Relaxed point defects in Ag2IF (Cmce)

Each is one defect in a periodic cell, named by the atoms that it adds and removes. Nearby atoms may have rearranged, and its site needn't be the most stable one. Unless it was free, the lattice is the bulk crystal's, which may come from another functional.

O in place of one F atom (Ag24F11I12O, charge -1), relaxed in r2SCAN+rVV10:
48
Lattice="6.2508 0 -8.9496 -9.3762 -5.9333 0 -9.3762 5.9333 0" pbc="T T T"
I -3.07 4.152 -8.396
I -0.19 -1.88 -8.322
I -6.072 -1.832 -8.273
Ag -9.263 -1.707 -8.098
Ag -6.314 4.281 -8.07
Ag -3.136 -1.627 -7.835
F -9.17 0.576 -7.741
F 2.944 0.602 -7.688
F -3.173 0.714 -7.626
Ag -1.6 -3.916 -6.859
Ag -4.638 -3.938 -6.803
Ag -1.562 2.233 -6.811
Ag -4.719 2.282 -6.743
Ag -7.713 -3.767 -6.581
Ag -7.89 2.078 -6.557
F -0.088 0.699 -5.895
O -12.457 0.901 -5.766
F -6.155 0.689 -5.735
Ag -0.121 -1.654 -5.459
Ag -6.055 -1.631 -5.34
Ag -12.515 -1.202 -5.296
I -9.234 -1.734 -5.138
I -6.412 4.188 -5.121
I -3.07 -1.502 -4.866
I -3.128 2.11 -4.096
I -6.196 -4.22 -3.868
I -9.361 1.659 -3.797
Ag 0.021 1.59 -3.686
Ag -12.43 1.63 -3.633
Ag -6.249 1.626 -3.528
F 0.008 -0.727 -3.269
F -6.285 -0.685 -3.081
F -12.493 -0.604 -2.749
Ag -7.821 -2.25 -2.264
Ag -4.635 -2.196 -2.324
Ag -10.829 -2.136 -2.307
Ag -10.946 3.744 -2.233
Ag -7.909 3.69 -2.195
Ag -4.712 3.745 -2.212
F -15.718 -0.732 -1.375
F -3.152 -0.656 -1.343
F -9.304 -0.75 -1.19
Ag -6.281 -4.361 -0.957
Ag -3.109 1.623 -0.965
Ag -9.491 1.551 -0.911
I -9.473 -4.319 -0.836
I -6.153 1.718 -0.608
I -12.563 1.793 -0.547

O in place of one F atom (Ag24F11I12O, charge +1), loosely relaxed in r2SCAN+rVV10:
48
Lattice="6.2508 0 -8.9496 -9.3762 -5.9333 0 -9.3762 5.9333 0" pbc="T T T"
I -0.117 -1.851 -8.238
I -6.1 -1.756 -8.247
I -3.092 4.098 -8.213
Ag -9.276 -1.652 -8.056
Ag -3.12 -1.714 -8.026
Ag 3.058 -1.595 -8.024
F -9.461 0.639 -7.681
F -3.101 0.589 -7.663
F 3.029 0.695 -7.625
Ag -1.336 1.959 -7.025
Ag -4.831 2.055 -7.012
Ag -7.906 2.162 -6.757
Ag -4.656 -3.851 -6.682
Ag -1.662 -3.853 -6.602
Ag -7.795 -3.73 -6.624
F -6.351 0.74 -5.859
F 0.042 0.624 -5.705
O -12.564 0.752 -5.667
Ag -6.297 -1.569 -5.361
Ag 0.061 -1.653 -5.263
Ag -12.562 -1.296 -5.305
I -9.462 -1.753 -5.121
I -6.202 4.27 -5.112
I -3.08 -1.614 -4.927
I -3.158 1.941 -4.327
I -6.315 -4.109 -3.832
I -9.274 1.744 -3.824
Ag -12.463 1.643 -3.686
Ag -9.442 -4.314 -3.552
Ag -6.177 1.676 -3.638
F -6.246 -0.605 -3.187
F -12.417 -0.688 -3.045
F -0.034 -0.691 -3.049
Ag -4.617 3.704 -2.253
Ag -7.771 3.768 -2.252
Ag -10.888 -2.193 -2.168
Ag -7.766 -2.179 -2.249
Ag -4.731 -2.131 -2.242
Ag -10.908 3.762 -2.097
F -15.566 -0.732 -1.332
F -9.259 -0.704 -1.317
F -3.186 -0.666 -1.292
Ag -6.324 -4.359 -0.921
Ag -9.319 1.588 -0.916
Ag -3.094 1.611 -0.944
I -9.495 -4.261 -0.669
I -6.102 1.725 -0.664
I -12.548 1.755 -0.744

O in place of one F atom (Ag24F11I12O, atomic moments summing to 0.9 μB), loosely relaxed in r2SCAN+rVV10:
48
Lattice="6.2508 0 -8.9496 -9.3762 -5.9333 0 -9.3762 5.9333 0" pbc="T T T"
I -0.154 -1.853 -8.262
I -6.124 -1.786 -8.321
I -3.075 4.183 -8.241
Ag -9.256 -1.69 -8.097
Ag -6.369 4.28 -8.039
Ag -3.147 -1.663 -7.889
F -9.259 0.61 -7.761
F 2.919 0.637 -7.652
F -3.174 0.668 -7.624
Ag -1.424 2.06 -6.941
Ag -4.725 -3.884 -6.814
Ag -1.584 -3.884 -6.812
Ag -4.775 2.212 -6.827
Ag -7.817 -3.759 -6.601
Ag -7.913 2.105 -6.587
F -6.229 0.673 -5.822
O -12.526 0.887 -5.755
F -0.056 0.617 -5.737
Ag -6.176 -1.628 -5.374
Ag -12.55 -1.254 -5.37
Ag -0.081 -1.697 -5.324
I -9.322 -1.728 -5.166
I -6.348 4.204 -5.115
I -3.113 -1.599 -4.86
I -3.123 1.983 -4.115
I -6.244 -4.166 -3.867
I -9.321 1.69 -3.791
Ag -12.462 1.718 -3.688
Ag -9.384 -4.335 -3.585
Ag -6.191 1.648 -3.601
F 0.024 -0.744 -3.109
F -6.281 -0.647 -3.146
F -12.427 -0.546 -3.071
Ag -10.886 -2.142 -2.268
Ag -4.58 3.739 -2.276
Ag -7.782 -2.208 -2.22
Ag -4.714 -2.137 -2.224
Ag -7.796 3.713 -2.182
Ag -10.912 3.76 -2.119
F -15.538 -0.749 -1.39
F -3.157 -0.649 -1.296
F -9.32 -0.749 -1.232
Ag -6.279 -4.367 -0.976
Ag -9.39 1.561 -0.897
Ag -3.095 1.625 -0.946
I -9.433 -4.289 -0.714
I -6.168 1.696 -0.645
I -12.523 1.797 -0.643
